Relaxed crystal structures

Cu3Sn (Pm-3m), relaxed in r2SCAN:
{"group": "Pm-3m", "cell": {"a": 3.829}, "sites": [["Sn", "1a", 0, 0, 0], ["Cu", "3c", 0, 0.5, 0.5]]}

Cu3Ge (Pm-3m), relaxed in r2SCAN:
{"group": "Pm-3m", "cell": {"a": 3.673}, "sites": [["Ge", "1a", 0, 0, 0], ["Cu", "3c", 0, 0.5, 0.5]]}

Cu3In (Pm-3m), relaxed in r2SCAN:
{"group": "Pm-3m", "cell": {"a": 3.809}, "sites": [["In", "1a", 0, 0, 0], ["Cu", "3c", 0, 0.5, 0.5]]}

Pd3Sb (Pm-3m), relaxed in r2SCAN:
{"group": "Pm-3m", "cell": {"a": 4.023}, "sites": [["Sb", "1a", 0, 0, 0], ["Pd", "3c", 0, 0.5, 0.5]]}
